Relaxed structures: amorphous Si57Al30Y13 oxynitride with 15% N

A learned potential made each cell by melting and quenching, and DFT then relaxed it at 0 K.

A cell of the glass, with its volume free (Al11N10O53Si22Y5), relaxed in r2SCAN+rVV10:
101
Lattice="10.9447 0 0 0 10.9447 0 0 0 10.9447" pbc="T T T"
O 6.613 0.425 0.258
O 3.382 5.233 0.33
Si 0.871 2.292 0.48
Si 3.002 8.644 0.531
N 1.898 10.004 0.612
O 6.511 5.952 0.729
Al 5.22 10.581 0.973
O 7.471 3.456 1.085
Y 8.646 1.141 1.219
N 10.078 9.893 1.21
O 0.803 6.196 1.34
O 1.368 3.527 1.377
O 8.14 7.961 1.359
Al 2.247 5.075 1.603
O 0.521 1.168 1.665
O 4.63 1.047 1.818
Si 0.708 10.456 1.774
O 3.534 7.885 1.877
Si 7.292 6.672 1.951
Si 9.204 8.83 2.193
O 5.593 9.462 2.22
O 9.625 2.94 2.332
Si 8.369 3.96 2.411
N 8.597 5.622 2.414
Al 10.434 6.06 2.62
Si 4.851 8.218 2.882
O 3.198 4.774 3.017
O 6.068 7.076 2.954
O 10.245 7.823 3.051
O 8.358 9.605 3.323
Si 4.47 1.178 3.391
N 1.018 10.129 3.38
Y 0.602 2.993 3.548
O 2.863 1.09 3.653
O 7.594 3.346 3.715
O 0.217 4.978 3.694
O 4.798 2.721 3.991
O 8.875 0.935 4.144
O 5.349 0.248 4.329
Si 3.789 4.062 4.295
O 4.188 8.439 4.326
Al 0.355 8.672 4.259
Si 1.839 0.168 4.536
Si 8.699 10.312 4.744
Si 8.277 2.325 4.778
O 1.657 7.764 4.857
O 4.992 4.73 5.229
N 0.909 1.366 5.335
O 10.092 9.612 5.293
N 2.646 3.658 5.429
O 9.515 3.064 5.53
Si 3.025 8.405 5.523
O 7.053 2.016 5.742
Al 5.611 3.071 5.751
N 2.472 10.138 5.826
O 7.561 10.266 5.83
Al 5.977 0.044 5.938
Si 1.762 2.529 6.247
O 4.91 1.485 6.65
N 3.605 7.589 6.856
Si 10.105 2.97 7.048
Y 3.816 5.498 7.047
O 0.686 3.457 7.086
O 4.971 10.089 7.094
Y 0.353 10.267 7.144
Al 3.494 0.114 7.188
O 2.477 1.685 7.497
O 5.735 3.585 7.498
O 0.503 8.125 7.504
O 10.06 1.441 7.647
Si 5.603 2.091 8.127
O 9.305 3.902 8.07
O 9.249 6.545 8.152
Si 10.138 7.88 8.369
O 9.409 9.324 8.398
O 6.917 1.255 8.558
Y 4.697 8.532 8.65
O 2.709 10.361 8.742
O 3.241 4.163 8.927
Si 9.499 5.191 9.041
Al 2.962 2.451 9.079
O 4.689 6.268 9.057
O 4.503 1.692 9.208
O 6.582 9.553 9.267
Al 10.029 1.252 9.368
O 0.297 10.776 9.524
Si 7.154 0.023 9.669
O 0.009 5.374 9.733
Si 4.247 5.01 9.967
O 8.254 4.957 10.05
N 8.777 0.244 10.117
O 10.501 7.951 10.067
Si 1.9 10.898 10.062
O 5.602 4.081 10.232
Al 9.856 9.67 10.194
N 1.983 1.64 10.346
O 2.31 7.615 10.429
Al 0.779 6.733 10.577
O 10.361 2.393 10.651
O 4.286 9.45 10.824
Si 6.959 4.595 10.922

A cell of the glass, with its volume free (Al12N9O54Si21Y5), relaxed in r2SCAN+rVV10:
101
Lattice="10.8478 0 0 0 10.8478 0 0 0 10.8478" pbc="T T T"
O 4.563 0.95 0.117
Al 4.619 6.023 0.211
O 9.795 3.183 0.315
O 2.901 5.125 0.322
N 6.429 6.61 0.305
O 1.051 6.928 0.363
Si 8.195 3.244 0.543
Si 3.101 1.514 0.559
O 7.718 1.719 0.914
O 8.963 6.635 0.895
Y 8.652 10.525 0.891
Si 6.585 5.03 1.043
O 2.376 0.165 1.154
O 6.305 10.13 1.211
O 3.444 2.629 1.683
Al 10.693 2.711 1.732
N 5.016 4.947 1.796
Y 5.741 1.744 1.896
N 7.89 4.38 1.852
Al 2.978 4.349 2.006
Si 1.285 7.147 1.968
O 1.515 8.719 2.122
O 4.073 9.226 2.092
O 10.673 0.947 2.249
O 1.054 3.893 2.293
Si 2.561 9.945 2.33
Si 9.237 7.12 2.387
O 9.136 8.724 2.376
O 10.749 6.542 2.587
Si 5.606 9.727 2.664
N 2.277 6.123 2.965
O 9.406 2.723 3.117
O 8.348 0.154 3.188
O 6.578 8.711 3.431
N 5.315 0.293 3.524
Si 9.61 1.126 3.494
Al 7.984 3.712 3.538
O 6.358 3.071 3.618
Al 5.328 4.5 3.607
Al 0.729 4.999 3.706
O 2.325 10.635 3.74
O 8.529 6.638 3.769
Al 8.199 9.272 3.827
O 3.638 4.051 4.036
Si 2.783 6.847 4.458
O 4.322 7.263 4.539
O 6.218 5.594 4.619
O 1.919 8.139 4.911
O 1.167 3.613 4.99
O 8.722 4.279 5.015
O 10.747 5.902 4.992
O 9.738 1.131 5.116
Si 9.145 5.847 5.091
Si 5.395 0.322 5.199
O 9.181 9.291 5.235
Al 2.548 9.795 5.194
Si 2.672 4.107 5.374
O 2.438 5.728 5.628
Si 5.456 6.643 5.576
O 5.058 1.82 5.8
O 4.198 10.122 5.808
N 6.788 10.586 5.981
Al 8.658 10.705 6.099
O 6.205 7.884 6.274
O 8.71 6.453 6.517
Y 10.397 2.641 6.706
O 3.191 3.408 6.717
O 4.764 5.766 6.735
O 1.884 9.921 6.784
Si 6.448 9.29 7.043
Y 1.103 7.933 7.139
Si 4.349 2.321 7.152
O 9.185 0.75 7.529
O 3.321 7.962 7.559
Al 3.578 9.775 7.615
O 3.55 1.069 7.767
O 9.725 4.338 7.779
O 7.879 9.15 7.782
O 7.139 4.834 7.938
Si 8.612 5.509 7.871
Al 3.803 6.338 8.04
O 0.647 1.076 8.155
O 5.33 9.569 8.239
O 5.33 2.982 8.251
N 10.422 9.163 8.374
Si 10.252 0.045 8.599
O 2.092 6.119 8.748
Si 8.947 8.453 8.768
Al 2.217 0.863 8.901
Si 6.054 4.246 8.973
N 8.697 6.752 9.057
O 4.83 5.37 9.303
O 2.876 10.107 9.295
O 9.824 0.284 10.114
O 2.197 2.02 10.201
Si 2.265 6.379 10.329
O 8.212 8.737 10.313
N 6.845 3.933 10.473
O 3.599 7.404 10.529
Y 4.637 9.615 10.479
Si 7.938 7.089 10.582

A cell of the glass, with its volume free (Al11N10O53Si22Y5), relaxed in r2SCAN+rVV10:
101
Lattice="10.9986 0 0 0 10.9986 0 0 0 10.9986" pbc="T T T"
O 3.18 4.282 0.138
O 5.979 6.726 0.122
O 7.685 1.802 0.332
Si 6.606 5.273 0.532
Si 4.378 3.286 0.613
Si 0.521 9.764 1.041
O 8.004 5.481 1.248
Si 1.258 6.949 1.214
Al 2.989 0.35 1.316
O 5.508 4.286 1.31
O 10.7 6.651 1.319
O 1.607 8.546 1.287
O 5.381 9.217 1.283
O 10.02 1.778 1.369
N 1.189 0.257 1.458
N 4.059 1.905 1.516
Al 8.513 9.641 1.505
Si 8.455 1.934 1.834
O 10.187 9.575 1.863
Al 9.145 6.441 2.117
O 8.118 8.044 2.262
O 7.979 0.304 2.38
Si 0.201 1.255 2.425
O 2.117 6.259 2.415
N 8.117 3.104 2.911
Si 4.877 9.346 2.873
N 3.896 10.726 2.859
Si 4.367 1.318 3.134
O 1.17 2.38 3.125
N 4.271 7.914 3.45
Si 3.129 6.737 3.579
O 10.359 0.704 3.67
O 5.956 1.361 3.731
N 6.461 9.623 3.737
Si 7.105 0.198 3.826
Si 7.502 8.235 3.8
N 9.275 5.763 3.859
Si 8.758 4.129 4.053
N 3.649 2.359 4.233
O 4.074 5.524 4.192
O 6.715 6.926 4.246
Si 2.032 2.36 4.525
Y 5.311 3.737 4.601
O 8.888 8.36 4.667
Al 5.159 6.892 4.983
O 2.334 7.102 5.038
O 8.064 0.485 5.141
Al 9.879 0.289 5.242
O 9.613 3.294 5.183
O 7.459 4.306 5.153
Si 9.424 6.868 5.235
O 1.6 1.082 5.507
O 1.454 3.595 5.477
O 2.663 9.696 5.711
O 10.952 10.035 5.751
O 10.843 6.755 5.933
Si 3.015 8.189 6.136
Si 1.404 10.58 6.148
Al 10.928 3.044 6.233
O 5.617 5.533 6.222
O 4.578 7.96 6.235
Si 7.228 5.383 6.399
O 5.598 2.797 6.574
N 8.289 6.651 6.572
O 10.242 1.423 6.747
Y 7.631 2.259 6.736
Y 1.453 5.696 6.705
O 2.251 7.757 7.531
O 0.021 4.195 7.574
O 7.453 4.37 7.684
O 1.387 10.623 7.827
Al 0.148 0.814 8.245
Si 8.484 7.331 8.185
Y 5.057 4.144 8.332
O 9.393 8.655 8.282
O 2.677 4.857 8.539
O 7.305 1.625 8.807
O 4.844 6.138 8.834
O 6.979 7.696 8.757
O 0.936 2.181 8.906
Si 0.047 3.521 9.107
O 9.086 6.179 9.144
Al 8.362 4.627 9.248
O 9.793 0.355 9.253
Y 2.206 8.808 9.445
N 9.461 3.24 9.479
Si 5.676 7.23 9.592
Al 9.575 9.641 9.685
O 4.636 8.53 9.789
Al 8.774 1.666 9.852
O 6.843 4.51 10.105
Si 2.231 5.049 10.082
Al 6.241 1.509 10.207
O 4.955 2.706 10.152
O 0.72 4.498 10.203
O 5.748 10.906 10.269
O 0.26 9.463 10.39
O 1.99 6.618 10.696
O 8.32 9.722 10.833
Si 4.863 9.761 10.863
O 3.296 10.294 10.895

A cell of the glass, with its volume free (Al12N9O54Si21Y5), relaxed in r2SCAN+rVV10:
101
Lattice="10.6769 0 0 0 10.6769 0 0 0 10.6769" pbc="T T T"
O 7.751 4.158 0.28
Si 5.975 8.249 0.306
N 5.203 0.593 0.539
O 4.7 3.402 0.522
O 6.1 6.679 0.541
Si 3.865 10.171 0.611
O 4.428 8.644 0.72
O 1.854 2.091 0.766
O 1.334 6.083 0.878
O 9.402 6.354 0.93
Al 3.005 5.689 1.28
Al 8.544 9.578 1.286
Si 5.06 2.125 1.422
Si 8.513 4.94 1.45
O 0.331 8.324 1.357
Y 8.678 1.96 1.491
O 6.937 8.829 1.528
O 9.87 0.116 1.799
Si 0.175 6.792 1.75
O 2.881 10.226 1.898
N 9.673 3.912 2.096
O 6.503 2.49 2.166
Si 2.275 2.684 2.178
O 2.602 4.313 2.365
N 3.807 2.038 2.643
O 7.366 5.386 2.592
O 3.814 6.41 2.642
Al 0.134 9.528 2.59
Y 5.804 7.264 2.986
O 9.126 8.906 3.024
O 1.096 2.563 3.285
Al 6.536 3.939 3.267
O 0.09 6.462 3.311
Si 10.34 3.371 3.542
Si 2.902 9.654 3.458
O 7.725 0.394 3.75
O 1.406 9.142 3.686
Al 3.517 5.056 3.752
O 4.263 8.818 3.813
O 9.426 2.029 3.903
O 5.094 4.467 4.027
Si 3.966 1.547 4.259
Si 8.412 9.672 4.265
O 3.05 0.205 4.521
O 5.441 1.019 4.58
O 7.373 3.264 4.581
O 7.13 8.736 4.642
Si 7.959 1.789 4.685
N 10.341 4.39 4.896
Si 10.252 6.12 4.862
O 8.849 6.979 5.041
O 5.937 6.728 5.114
O 3.384 2.588 5.385
O 3.074 5.452 5.398
O 9.474 9.998 5.453
Y 5.264 9.84 5.555
Si 7.377 7.21 5.765
N 0.618 6.658 6.099
N 7.975 1.349 6.328
Y 5.295 4.996 6.44
O 5.623 2.746 6.512
Al 10.487 3.365 6.464
Si 1.877 5.589 6.48
Si 9.419 0.498 6.639
O 10.579 1.614 6.564
O 7.51 5.738 6.642
Si 4.09 2.35 6.889
O 1.409 4.049 6.972
O 6.959 8.305 6.996
O 3.945 0.75 7.19
Al 6.928 2.269 7.541
O 4.482 8.969 7.537
O 9.435 4.065 7.635
Al 1.106 7.735 7.556
O 1.703 9.32 7.608
O 2.412 6.399 7.825
Si 8.205 5.014 7.943
N 3.799 3.649 7.961
O 9.209 10.325 8.026
Al 3.15 10.11 8.058
Si 5.777 8.147 8.151
O 6.967 3.959 8.29
O 5.47 6.569 8.298
Si 2.19 3.472 8.431
O 1.828 1.922 8.599
O 6.335 1.148 8.71
O 8.442 6.197 9.004
O 0.466 7.155 9.17
O 1.456 4.366 9.519
N 6.223 9.106 9.54
Al 1.886 6.037 9.619
Si 9.327 10.37 9.633
Al 9.544 7.141 9.909
O 2.935 10.45 9.914
Si 6.428 0.179 9.968
O 0.025 0.377 10.009
Y 5.599 4.911 9.962
Al 1.572 1.081 10.073
O 3.524 5.928 10.341
O 9.144 8.823 10.292
N 8.016 0.319 10.615

A cell of the glass, with its volume free (Al11N9O53Si22Y4), relaxed in r2SCAN+rVV10:
99
Lattice="10.9024 0 0 0 10.9024 0 0 0 10.9024" pbc="T T T"
O 2.908 2.493 0.002
Si 1.745 7.247 0.081
O 10.037 0.569 0.382
Si 9.037 10.217 0.375
N 3.146 10.59 0.444
Al 6.936 1.629 0.577
Y 1.074 4.236 0.642
O 2.708 5.946 0.591
O 5.231 1.606 0.705
O 7.481 0.012 0.779
Si 3.682 1.236 0.753
O 4.229 8.352 1.199
O 7.668 3.035 1.365
N 5.271 5.355 1.365
O 1.433 8.199 1.375
O 6.821 8.481 1.377
O 9.487 9.23 1.588
Si 3.678 5.466 1.851
Al 10.504 0.908 2.037
O 0.149 2.566 1.985
Al 2.42 10.429 2.163
O 3.032 1.274 2.293
O 0.183 5.182 2.321
Al 0.077 8.775 2.277
N 2.813 4.259 2.627
O 0.719 10.485 2.56
Y 6.556 4.183 2.825
Si 4.122 8.181 2.781
Si 7.009 8.517 2.946
O 3.456 6.699 2.975
Al 10.424 3.772 3.071
O 9.213 0.971 3.191
Al 3.223 2.678 3.364
O 7.983 7.248 3.381
O 3.083 9.298 3.367
O 8.774 4.225 3.501
O 10.783 7.458 3.49
O 5.028 2.652 3.642
O 5.518 8.193 3.585
O 7.482 9.893 3.675
Y 1.547 5.873 3.926
Si 8.272 0.274 4.284
Si 9.335 7.297 4.279
O 7.061 1.353 4.619
O 0.446 3.878 4.588
O 4.602 0.132 4.669
Si 5.444 1.447 4.709
O 2.386 2.135 4.796
O 9.368 8.756 4.943
O 6.909 4.508 5.121
Si 8.564 4.5 5.107
N 9.306 6.034 5.462
O 2.8 7.168 5.534
Si 1.283 2.93 5.631
Y 3.083 9.633 5.733
N 9.256 0.202 5.766
O 9.04 3.135 5.825
O 0.863 9.722 5.949
Si 10.176 9.621 6.049
O 5.118 2.299 6.168
Si 9.603 1.747 6.482
O 0.315 1.979 6.525
Al 5.819 4.072 6.46
O 4.7 5.371 6.47
O 2.031 4.038 6.563
Si 3.69 6.598 6.772
Al 9.863 6.598 7.122
O 9.794 8.496 7.317
O 3.869 10.897 7.253
O 4.405 7.957 7.382
Si 4.733 1.27 7.517
O 6.887 3.586 7.733
O 8.869 1.729 7.925
Si 1.638 4.908 7.889
N 0.039 5.354 7.899
O 2.681 6.122 7.95
O 6.918 8.099 7.96
O 6.24 1.031 8.106
Si 7.372 2.18 8.339
O 3.9 2.302 8.428
Al 8.498 8.329 8.616
Si 5.478 8.03 8.661
O 9.038 6.608 8.774
O 2.022 3.999 9.221
Si 10.273 5.704 9.463
Si 3.462 3.294 9.583
O 5.284 6.684 9.587
N 5.23 9.303 9.794
O 4.682 4.251 9.892
O 7.527 2.359 9.953
O 2.669 8.208 10.029
N 8.412 9.401 9.978
O 9.809 4.319 10.275
O 7.183 5.155 10.467
N 0.453 6.381 10.474
Si 5.611 5.44 10.579
Al 8.203 3.836 10.742
Si 3.811 9.164 10.722
Al 6.756 9.414 10.825

A cell of the glass, with its volume free (Al11N10O53Si22Y5), relaxed in r2SCAN+rVV10:
101
Lattice="10.7761 0 0 0 10.7761 0 0 0 10.7761" pbc="T T T"
Si 2.066 6.723 0.081
O 7.815 6.949 0.054
Si 10.556 8.34 0.342
O 4.957 9.796 0.301
O 5.188 4.604 0.365
O 1.387 1.579 0.774
Y 6.237 2.504 0.818
Y 2.752 10.277 1.029
Al 8.731 10.613 1.009
O 7.101 0.648 1.314
Si 10.685 2.106 1.325
O 1.052 8.852 1.305
Si 8.157 7.525 1.542
O 7.678 9.111 1.471
Al 6.093 9.981 1.616
O 1.707 6.191 1.657
N 9.817 7.506 1.749
O 3.965 1.224 1.794
O 7.472 4.087 1.771
O 0.225 3.5 2.053
N 9.852 0.904 2.202
Y 5.339 5.168 2.433
O 3.041 3.818 2.483
Al 1.483 4.577 2.532
Al 0.731 7.567 2.496
O 7.032 6.887 2.601
O 3.489 9.215 2.699
O 5.293 3.012 2.843
Si 3.777 2.388 2.881
Si 8.157 4.12 3.216
O 6.003 9.473 3.376
O 9.266 5.251 3.527
Si 9.315 1.248 3.809
O 8.649 2.731 3.812
N 4.449 6.901 3.848
Si 3.277 8.267 3.939
Al 6.279 7.691 4.015
N 1.629 7.775 4.043
O 8.054 0.257 4.057
O 6.87 4.559 4.191
O 1.073 5.038 4.16
O 3.009 1.796 4.258
Si 6.991 10.017 4.599
Si 10.374 5.286 4.725
O 7.622 8.567 4.961
O 5.824 2.233 5.209
O 10.564 9.383 5.156
N 10.241 1.257 5.268
O 10.222 6.838 5.298
Si 6.1 3.793 5.405
O 4.598 4.549 5.383
Si 4.668 6.221 5.408
Si 0.639 8.009 5.373
O 3.686 8.895 5.393
O 6.181 6.725 5.658
Si 2.547 1.533 5.804
O 6.043 10.501 5.798
O 9.944 4.319 5.91
Si 10.7 10.652 6.151
O 1.559 2.77 6.315
Si 5.568 1.15 6.397
Al 10.364 2.719 6.402
O 1.636 0.203 6.452
O 3.646 6.482 6.642
Y 8.223 7.128 6.666
N 3.907 1.231 6.826
O 6.829 4.107 6.769
O 1.389 8.124 6.784
Al 3.107 8.159 6.85
Y 2.735 4.452 7.233
O 6.674 1.478 7.513
O 9.913 10.296 7.498
Al 3.009 0.009 7.945
O 1.21 5.536 7.915
N 9.413 2.509 8.027
O 9.76 6.966 8.013
O 3.723 9.14 8.18
Al 6.462 4.431 8.424
Si 7.873 1.885 8.544
O 7.237 5.991 8.462
O 7.737 8.545 8.53
O 4.649 4.445 8.588
Si 0.016 6.117 8.849
Al 8.945 9.881 8.907
O 1.125 2.844 9.185
O 8.036 0.548 9.429
O 7.073 3.08 9.436
Si 10.269 3.17 9.353
Si 7.103 7.302 9.426
O 10.119 4.766 9.528
N 2.559 0.384 9.589
O 5.534 7.468 9.591
Al 4.388 8.683 9.835
Si 2.126 1.884 10.082
Si 4.001 4.379 10.102
N 0.597 7.137 10.12
O 2.769 5.405 10.187
O 3.447 2.872 10.281
N 9.712 9.631 10.522
O 9.813 2.418 10.738
O 3.115 7.938 10.774
